Relaxed surfaces of AlV2B6 (P6/mmm)

Miller indices refer to the conventional cell with roughly a = 3.0 Å, c = 9.3 Å. A slab's termination, or an adsorbate's site, needn't be the most stable one. Unless it was free, the lattice is the bulk crystal's, which may come from another functional.

A (21-33) slab (12 Al, 72 B and 24 V atoms), relaxed in r2SCAN:
108
Lattice="7.8594 0 0 0.5614 9.8741 0 0 0 25.1171" pbc="T T F"
B 6.797 4.094 7.322
B 4.003 0.911 7.388
B 1.768 7.297 7.382
B 0.557 3.896 7.53
B 3.351 7.103 7.501
B 5.591 0.648 7.624
V 2.262 2.385 7.624
V 5.071 5.603 7.607
Al 5.067 8.492 7.649
Al 7.915 9.05 7.553
B 3.906 3.802 8.161
B 6.693 7.04 8.182
B 1.118 0.655 8.298
B 5.59 3.605 8.352
V 2.278 5.302 8.379
B 0.522 6.888 8.371
B 2.796 0.467 8.512
V 7.317 2.171 8.476
B 1.127 3.523 9.119
B 3.933 6.71 9.123
B 6.169 0.316 9.217
V 7.275 5.028 9.243
Al 2.345 8.445 9.193
V 4.485 1.882 9.34
B 2.817 3.414 9.447
B 7.86 0.201 9.525
B 5.616 6.686 9.454
B 6.168 3.236 10.035
B 1.116 6.476 10.008
B 3.368 0.004 10.098
V 4.495 4.727 10.187
Al 7.257 8.132 10.169
V 1.683 1.642 10.295
B 2.789 6.373 10.344
B 7.854 3.146 10.372
B 5.605 9.794 10.441
B 3.369 2.953 11.01
B 6.174 6.191 10.999
V 1.686 4.447 11.112
Al 4.491 7.872 11.102
B 1.126 9.596 11.062
V 6.739 1.365 11.212
B 5.056 2.855 11.295
B 7.86 6.102 11.261
B 2.814 9.509 11.35
B 0.564 2.683 11.938
B 3.366 5.924 11.897
V 6.744 4.166 12.04
B 6.174 9.314 11.978
Al 1.688 7.574 12.076
V 3.926 1.096 12.154
B 5.048 5.834 12.226
B 2.245 2.588 12.256
B 7.86 9.21 12.293
B 0.561 5.654 12.824
B 5.615 2.403 12.861
B 3.372 9.031 12.891
V 3.933 3.894 12.964
Al 6.732 7.291 13.042
V 1.115 0.825 13.077
B 2.247 5.551 13.14
B 7.295 2.307 13.179
B 5.055 8.941 13.22
B 2.804 2.136 13.822
B 5.607 5.355 13.767
V 1.12 3.626 13.905
B 0.561 8.762 13.856
V 6.173 0.544 14.005
Al 3.93 6.993 14.015
B 4.49 2.038 14.107
B 7.295 5.269 14.055
B 2.247 8.673 14.118
B 7.865 1.845 14.746
B 2.816 5.071 14.676
V 6.177 3.349 14.823
B 5.632 8.492 14.773
V 3.364 0.264 14.93
Al 1.164 6.733 14.948
B 4.491 4.987 15.019
B 1.691 1.755 15.082
B 7.305 8.389 15.109
B 7.859 4.79 15.592
B 5.042 1.576 15.67
B 2.805 8.179 15.663
V 3.374 3.109 15.778
B 1.691 4.674 15.901
Al 6.075 6.419 15.924
V 1.146 9.837 15.874
B 6.732 1.467 15.999
B 4.488 8.155 15.995
V 0.543 2.819 16.641
B 5.063 4.524 16.605
B 7.899 7.977 16.746
V 6.143 9.563 16.738
B 2.269 1.386 16.765
B 6.742 4.336 16.819
B 1.728 7.824 16.935
B 3.953 1.189 16.956
V 5.597 2.605 17.493
B 2.268 4.343 17.493
Al 3.353 6.373 17.468
V 3.35 9.261 17.511
B 7.303 1.094 17.587
Al 0.506 5.815 17.564
B 5.07 7.761 17.616
B 3.857 4.08 17.729
B 6.653 7.568 17.736
B 1.062 0.897 17.795
